Relaxed surfaces of VMo2Ti2 (I4/mmm)

Miller indices refer to the conventional cell with roughly a = 3.1 Å, c = 15.7 Å. A slab's termination, or an adsorbate's site, needn't be the most stable one. Unless it was free, the lattice is the bulk crystal's, which may come from another functional.

A (110) slab (16 Mo, 16 Ti and 8 V atoms), relaxed in RPBE:
40
Lattice="4.4799 0 0 0 15.9637 0 0 0 21.4199" pbc="T T F"
Mo 0 1.46 7.427
Ti 2.24 2.993 7.428
Ti 0 4.989 7.428
Mo 2.24 6.522 7.427
Mo 2.24 9.442 7.427
Ti 0 10.975 7.428
Ti 2.24 12.971 7.428
Mo 0 14.504 7.427
V 2.24 0 7.623
V 0 7.982 7.623
Ti 0 3.079 9.478
Ti 2.24 4.902 9.478
Ti 2.24 11.061 9.478
Ti 0 12.884 9.478
V 0 0 9.588
Mo 2.24 1.553 9.613
Mo 0 6.429 9.613
V 2.24 7.982 9.588
Mo 0 9.534 9.613
Mo 2.24 14.411 9.613
V 2.24 0 11.832
Mo 0 1.553 11.807
Mo 2.24 6.429 11.807
V 0 7.982 11.832
Mo 2.24 9.534 11.807
Mo 0 14.411 11.807
Ti 2.24 3.079 11.942
Ti 0 4.902 11.942
Ti 0 11.061 11.942
Ti 2.24 12.884 11.942
V 0 0 13.796
V 2.24 7.982 13.796
Mo 2.24 1.46 13.993
Ti 0 2.993 13.992
Ti 2.24 4.989 13.992
Mo 0 6.522 13.993
Mo 0 9.442 13.993
Ti 2.24 10.975 13.992
Ti 0 12.971 13.992
Mo 2.24 14.504 13.993

A (110) slab with CO added as an adsorbate (1 C, 32 Mo, 1 O, 32 Ti and 16 V atoms), relaxed in RPBE with the first 40 atoms held:
82
Lattice="8.9599 0 0 0 15.9637 0 0 0 21.4199" pbc="T T F"
Mo 0 1.46 6.177
Mo 4.48 1.46 6.177
Ti 2.24 2.993 6.178
Ti 6.72 2.993 6.178
Ti 0 4.989 6.178
Ti 4.48 4.989 6.178
Mo 2.24 6.522 6.177
Mo 6.72 6.522 6.177
Mo 2.24 9.442 6.177
Mo 6.72 9.442 6.177
Ti 0 10.975 6.178
Ti 4.48 10.975 6.178
Ti 2.24 12.971 6.178
Ti 6.72 12.971 6.178
Mo 0 14.504 6.177
Mo 4.48 14.504 6.177
V 2.24 0 6.373
V 6.72 0 6.373
V 0 7.982 6.373
V 4.48 7.982 6.373
Ti 0 3.079 8.228
Ti 4.48 3.079 8.228
Ti 2.24 4.902 8.228
Ti 6.72 4.902 8.228
Ti 2.24 11.061 8.228
Ti 6.72 11.061 8.228
Ti 0 12.884 8.228
Ti 4.48 12.884 8.228
V 0 0 8.338
V 4.48 0 8.338
V 2.24 7.982 8.338
V 6.72 7.982 8.338
Mo 2.24 1.553 8.363
Mo 6.72 1.553 8.363
Mo 0 6.429 8.363
Mo 4.48 6.429 8.363
Mo 0 9.534 8.363
Mo 4.48 9.534 8.363
Mo 2.24 14.411 8.363
Mo 6.72 14.411 8.363
Mo 4.485 1.549 10.533
V 0.01 8.046 10.508
V 4.474 7.962 10.54
Mo 2.257 9.548 10.548
Mo 4.483 14.398 10.546
Mo 8.956 14.381 10.547
Mo 8.957 1.519 10.553
Mo 2.233 6.423 10.589
Mo 6.722 6.42 10.583
Mo 6.71 9.547 10.551
V 2.242 15.946 10.577
V 6.725 15.951 10.556
Ti 2.225 3.055 10.724
Ti 6.728 3.073 10.68
Ti 4.471 4.9 10.714
Ti 0.001 11.064 10.665
Ti 4.48 11.072 10.655
Ti 2.242 12.879 10.677
Ti 6.717 12.874 10.666
Ti 0.029 4.92 10.856
V 2.369 8.026 12.544
V 6.588 8.029 12.531
V 4.503 15.927 12.522
V 8.925 15.877 12.528
Mo 2.33 1.342 12.724
Mo 6.666 1.39 12.727
Ti 4.498 2.981 12.703
Mo 0.002 6.859 12.747
Mo 4.483 9.481 12.743
Ti 4.481 12.952 12.748
Mo 2.224 14.447 12.747
Mo 6.745 14.437 12.748
Ti 6.76 4.96 12.802
Mo 4.475 6.517 12.775
Mo 0.044 9.538 12.766
Ti 2.281 11.021 12.76
Ti 6.694 11.008 12.753
Ti 8.948 12.915 12.751
Ti 8.946 2.795 12.909
Ti 2.133 4.951 12.912
C 8.899 4.912 13.334
O 0.772 4.125 14.192

A (110) slab with CO added as an adsorbate (1 C, 32 Mo, 1 O, 32 Ti and 16 V atoms), relaxed in RPBE with the first 40 atoms held:
82
Lattice="8.9599 0 0 0 15.9637 0 0 0 21.4199" pbc="T T F"
Mo 0 1.46 6.177
Mo 4.48 1.46 6.177
Ti 2.24 2.993 6.178
Ti 6.72 2.993 6.178
Ti 0 4.989 6.178
Ti 4.48 4.989 6.178
Mo 2.24 6.522 6.177
Mo 6.72 6.522 6.177
Mo 2.24 9.442 6.177
Mo 6.72 9.442 6.177
Ti 0 10.975 6.178
Ti 4.48 10.975 6.178
Ti 2.24 12.971 6.178
Ti 6.72 12.971 6.178
Mo 0 14.504 6.177
Mo 4.48 14.504 6.177
V 2.24 0 6.373
V 6.72 0 6.373
V 0 7.982 6.373
V 4.48 7.982 6.373
Ti 0 3.079 8.228
Ti 4.48 3.079 8.228
Ti 2.24 4.902 8.228
Ti 6.72 4.902 8.228
Ti 2.24 11.061 8.228
Ti 6.72 11.061 8.228
Ti 0 12.884 8.228
Ti 4.48 12.884 8.228
V 0 0 8.338
V 4.48 0 8.338
V 2.24 7.982 8.338
V 6.72 7.982 8.338
Mo 2.24 1.553 8.363
Mo 6.72 1.553 8.363
Mo 0 6.429 8.363
Mo 4.48 6.429 8.363
Mo 0 9.534 8.363
Mo 4.48 9.534 8.363
Mo 2.24 14.411 8.363
Mo 6.72 14.411 8.363
V 6.723 0.024 10.541
Mo 6.711 6.452 10.549
Mo 6.72 9.553 10.549
V 2.24 0.006 10.561
Mo 4.497 1.57 10.581
Mo 8.941 1.592 10.593
Mo 2.231 6.395 10.562
V 0.01 7.977 10.58
V 4.465 7.978 10.576
Mo 2.24 9.517 10.555
Mo 4.49 14.416 10.557
Mo 8.955 14.437 10.556
Ti 2.232 3.042 10.661
Ti 6.695 3.098 10.697
Ti 4.465 4.9 10.696
Ti 8.95 4.909 10.688
Ti 0.016 11.07 10.692
Ti 4.472 11.073 10.689
Ti 2.244 12.909 10.71
Ti 6.727 12.886 10.674
V 4.601 0.009 12.534
V 8.866 0.049 12.535
V 2.235 7.941 12.547
V 6.716 8.029 12.528
Ti 6.671 5.068 12.735
Mo 0.006 6.505 12.735
Mo 4.46 6.543 12.721
Mo 8.947 9.433 12.735
Mo 4.487 9.459 12.741
Ti 2.247 10.938 12.734
Ti 6.732 11.008 12.73
Ti 0.014 13.003 12.727
Ti 4.479 12.98 12.731
Mo 6.717 14.498 12.745
Mo 2.224 14.688 12.709
Mo 2.236 1.512 12.799
Mo 6.703 1.488 12.766
Ti 4.532 3.032 12.878
Ti 8.886 3.118 12.947
Ti 2.217 4.865 12.868
C 1.588 3.111 14.029
O 2.927 3.178 14.227
